Relaxed structures: MnGeTe3

In MnGeTe3, the spins of the Mn atoms were started parallel, alternating in sign from one plane of Mn to the next, or absent. Indices refer to the conventional cell of the ordered crystal (R-3). The atoms, the lattice and the sizes of the moments relaxed in each state.

MnGeTe3 (R-3), spins ferromagnetic, relaxed in rev-vdW-DF2 (VASP):
{"group": "R-3", "cell": {"a": 6.887, "c": 19.745}, "sites": [["Ge", "6c", 0, 0, 0.438], ["Mn", "6c", 0, 0, 0.1646], ["Te", "18f", 0.0047, 0.6242, 0.4132]]}

MnGeTe3 (R-3), spins alternating (0001) planes, relaxed in rev-vdW-DF2 (VASP):
{"group": "R-3", "cell": {"a": 6.871, "c": 19.99}, "sites": [["Ge", "6c", 0, 0, 0.4383], ["Mn", "6c", 0, 0, 0.1649], ["Te", "18f", 0.0042, 0.3826, 0.415]]}

MnGeTe3 (started in R-3), spins alternating (10-10) planes, relaxed in rev-vdW-DF2 (VASP):
{"group": "P-1", "cell": {"a": 6.891, "b": 6.895, "c": 7.692, "alpha": 90.34, "beta": 116.13, "gamma": 119.98}, "sites": [["Ge", "2i", 0.1254, 0.5654, 0.6862], ["Mn", "2i", 0.3348, 0.1591, 0.4955], ["Te", "2i", 0.1677, 0.969, 0.7481], ["Te", "2i", 0.2079, 0.7883, 0.241], ["Te", "2i", 0.4556, 0.4208, 0.2533]]}

MnGeTe3 (R-3), no spin, relaxed in rev-vdW-DF2 (VASP):
{"group": "R-3", "cell": {"a": 6.948, "c": 17.692}, "sites": [["Ge", "6c", 0, 0, 0.4293], ["Mn", "6c", 0, 0, 0.1684], ["Te", "18f", 0.0031, 0.3894, 0.5823]]}
